Relaxed surfaces of HfZr2Ni2 (C2/m)

Miller indices refer to the conventional cell with roughly a = 12.6 Å, b = 3.2 Å, c = 9.0 Å, beta = 105.7°. A slab's termination, or an adsorbate's site, needn't be the most stable one. Unless it was free, the lattice is the bulk crystal's, which may come from another functional.

A (001) slab (4 Hf, 8 Ni and 8 Zr atoms), relaxed in r2SCAN:
20
Lattice="3.2714 0 0 -1.6357 6.3542 0 0 0 30.1577" pbc="T T F"
Zr 1.636 5.676 7.681
Zr 1.636 2.2 7.942
Ni 0 3.93 8.764
Ni 1.636 0.018 9.495
Hf 0 1.691 10.77
Hf 1.636 4.612 10.805
Ni 0 6.335 12.029
Ni 1.636 2.458 12.734
Zr 0 4.22 13.639
Zr 0 0.782 14.069
Zr 1.636 2.743 16.089
Zr 0 5.659 16.519
Ni 0 1.067 17.423
Ni 0 3.544 18.129
Hf 1.636 1.834 19.388
Hf 1.636 5.267 19.353
Ni 0 3.507 20.662
Ni 0 5.949 21.394
Zr 0 1.325 22.216
Zr 1.636 4.203 22.477

A (10-1) slab (6 Hf, 12 Ni and 12 Zr atoms), relaxed in r2SCAN:
30
Lattice="3.2714 0 0 0 13.0901 0 0 0 27.2727" pbc="T T F"
Zr 0 10.59 7.699
Hf 0 1.232 8.477
Ni 1.636 12.273 8.525
Zr 0 4.91 8.954
Ni 1.636 3.107 9.364
Ni 1.636 9.953 9.597
Zr 0 8.032 10.048
Ni 1.636 0.806 10.459
Hf 0 11.804 10.667
Zr 0 2.779 11.469
Zr 1.636 5.547 11.604
Hf 1.636 9.539 12.524
Ni 0 7.481 12.632
Zr 1.636 0.25 13.064
Ni 0 11.412 13.499
Ni 0 5.177 13.774
Zr 1.636 3.25 14.209
Ni 0 9.108 14.641
Hf 1.636 7.05 14.749
Zr 1.636 11.042 15.669
Zr 0 0.72 15.804
Hf 0 4.785 16.606
Ni 1.636 2.693 16.814
Zr 0 8.557 17.225
Ni 1.636 6.637 17.676
Ni 1.636 0.392 17.908
Zr 0 11.679 18.319
Ni 1.636 4.316 18.748
Hf 0 2.267 18.796
Zr 0 5.999 19.574

A (20-3) slab (8 Hf, 16 Ni and 16 Zr atoms), relaxed in r2SCAN:
40
Lattice="3.2714 0 0 1.6357 18.365 0 0 0 28.9922" pbc="T T F"
Zr 3.271 10.751 7.738
Ni 1.636 12.152 8.956
Hf 3.271 14.152 9.347
Ni 1.636 9.632 9.447
Zr 3.271 7.737 9.51
Ni 1.636 15.778 10.632
Zr 3.271 17.626 10.599
Zr 1.636 5.04 10.697
Hf 3.271 11.205 10.926
Ni 1.636 13.294 11.194
Ni 3.271 6.547 11.924
Hf 1.636 8.621 12.266
Zr 1.636 2.045 12.355
Ni 3.271 4.046 12.467
Zr 3.271 14.986 12.608
Zr 1.636 17.662 13.325
Ni 3.271 10.197 13.638
Zr 1.636 12.171 13.604
Hf 1.636 5.681 13.953
Ni 3.271 7.694 14.229
Ni 1.636 0.952 14.763
Hf 3.271 2.965 15.04
Zr 1.636 14.841 15.388
Ni 3.271 16.815 15.354
Zr 1.636 9.349 15.667
Zr 3.271 12.026 16.385
Ni 1.636 4.601 16.525
Zr 3.271 6.602 16.637
Hf 3.271 0.026 16.726
Ni 1.636 2.1 17.068
Ni 1.636 13.717 17.798
Hf 3.271 15.807 18.066
Zr 3.271 3.607 18.295
Zr 3.271 9.386 18.394
Ni 1.636 11.234 18.36
Zr 1.636 0.91 19.482
Ni 1.636 17.379 19.545
Hf 3.271 12.86 19.645
Ni 1.636 14.86 20.036
Zr 3.271 16.261 21.255

A (40-3) slab (10 Hf, 20 Ni and 20 Zr atoms), relaxed in r2SCAN:
50
Lattice="3.2714 0 0 1.6357 21.7873 0 0 0 28.1573" pbc="T T F"
Zr 3.271 4.779 7.748
Zr 1.636 19.062 7.844
Hf 3.271 1.086 7.953
Ni 3.271 20.867 8.362
Ni 1.636 3.096 8.466
Ni 3.271 18.77 9.819
Ni 1.636 1.032 9.965
Zr 1.636 5.918 10.087
Zr 1.636 13.664 10.098
Hf 1.636 9.905 10.284
Hf 1.636 20.794 10.543
Zr 3.271 3.189 10.596
Zr 1.636 16.961 10.612
Ni 3.271 7.924 10.711
Ni 3.271 11.943 10.798
Ni 3.271 5.854 12.282
Ni 3.271 9.89 12.297
Zr 1.636 0.979 12.613
Zr 3.271 14.773 12.582
Hf 3.271 18.904 12.771
Hf 1.636 7.818 12.854
Zr 1.636 12.018 12.926
Zr 1.636 4.135 13.223
Ni 1.636 16.888 13.238
Ni 1.636 20.933 13.38
Ni 1.636 14.823 14.777
Zr 3.271 9.835 14.934
Ni 1.636 18.869 14.919
Zr 3.271 1.951 15.231
Hf 3.271 6.151 15.303
Hf 3.271 16.853 15.386
Zr 3.271 12.99 15.544
Zr 3.271 20.983 15.575
Ni 1.636 4.079 15.86
Ni 1.636 8.116 15.875
Ni 1.636 2.026 17.36
Ni 1.636 6.045 17.446
Zr 1.636 18.796 17.545
Zr 1.636 10.78 17.561
Hf 1.636 14.963 17.615
Hf 3.271 4.064 17.873
Zr 3.271 0.305 18.059
Zr 3.271 8.051 18.07
Ni 3.271 12.937 18.192
Ni 3.271 16.986 18.338
Ni 3.271 10.873 19.691
Ni 3.271 14.889 19.795
Hf 1.636 12.883 20.204
Zr 1.636 16.694 20.314
Zr 1.636 9.19 20.41

A (20-1) slab (6 Hf, 12 Ni and 12 Zr atoms), relaxed in r2SCAN:
30
Lattice="3.2714 0 0 1.6357 9.2834 0 0 0 32.3936" pbc="T T F"
Zr 3.271 4.232 7.741
Hf 3.271 0.661 8.901
Ni 1.636 2.771 8.852
Zr 1.636 5.979 9.702
Ni 3.271 8.118 9.795
Ni 1.636 1.164 10.832
Zr 3.271 3.44 10.867
Ni 3.271 6.506 11.825
Hf 1.636 8.567 11.876
Zr 1.636 5.06 13.155
Zr 1.636 1.821 13.366
Hf 3.271 7.534 14.629
Ni 3.271 0.334 14.658
Zr 3.271 3.524 15.66
Ni 1.636 5.705 15.72
Zr 1.636 0.934 16.734
Ni 1.636 8.037 16.674
Ni 1.636 4.124 17.736
Hf 3.271 6.207 17.765
Zr 3.271 2.637 19.027
Zr 1.636 8.682 19.239
Hf 1.636 5.175 20.518
Ni 3.271 7.236 20.569
Zr 1.636 1.018 21.526
Ni 3.271 3.295 21.561
Ni 3.271 5.623 22.599
Zr 1.636 7.763 22.692
Ni 3.271 1.687 23.541
Hf 1.636 3.797 23.492
Zr 1.636 0.226 24.653
